Relaxed surfaces of CsSc2Te4 (P2/m)

Miller indices refer to the conventional cell with roughly a = 7.1 Å, b = 4.1 Å, c = 9.7 Å, beta = 104.1°. A slab's termination, or an adsorbate's site, needn't be the most stable one. Unless it was free, the lattice is the bulk crystal's, which may come from another functional.

A (001) slab (4 Cs, 8 Sc and 16 Te atoms), relaxed in r2SCAN:
28
Lattice="6.9498 0 0 0 8.2776 0 0 0 35.4133" pbc="T T F"
Cs 1.226 2.069 8.572
Te 5.75 2.069 11.229
Te 2.351 4.192 11.234
Te 5.826 6.208 11.197
Te 2.351 8.225 11.234
Sc 3.439 2.069 12.96
Sc 6.948 4.151 12.959
Sc 3.504 6.208 12.975
Sc 6.948 8.265 12.959
Te 4.6 0.015 14.69
Te 1.134 2.069 14.696
Te 4.6 4.124 14.69
Te 1.164 6.208 14.706
Cs 5.706 2.069 17.717
Cs 5.69 6.208 17.696
Te 3.282 2.069 20.707
Te 6.796 4.154 20.724
Te 3.312 6.208 20.718
Te 6.796 8.263 20.724
Sc 0.942 2.069 22.438
Sc 4.447 0.012 22.454
Sc 4.447 4.126 22.454
Sc 1.007 6.208 22.453
Te 2.095 0.053 24.18
Te 5.57 2.069 24.216
Te 2.095 4.086 24.18
Te 5.646 6.208 24.184
Cs 3.22 6.208 26.841

A (001) slab (2 Cs, 4 Sc and 8 Te atoms), relaxed in r2SCAN with the first 5 atoms held:
14
Lattice="4.1388 0 0 0 6.9498 0 0 0 32.3975" pbc="T T F"
Sc 0 0 12.948
Sc 2.069 3.475 12.948
Te 2.069 1.156 14.691
Te 0 4.601 14.678
Cs 2.069 5.698 17.707
Cs 2.069 1.247 8.676
Te 0 2.379 11.232
Te 2.069 5.769 11.19
Te 2.069 3.258 20.674
Te 0 6.794 20.71
Sc 0 4.421 22.418
Sc 2.069 0.964 22.458
Te 0 2.11 24.189
Te 2.069 5.553 24.164
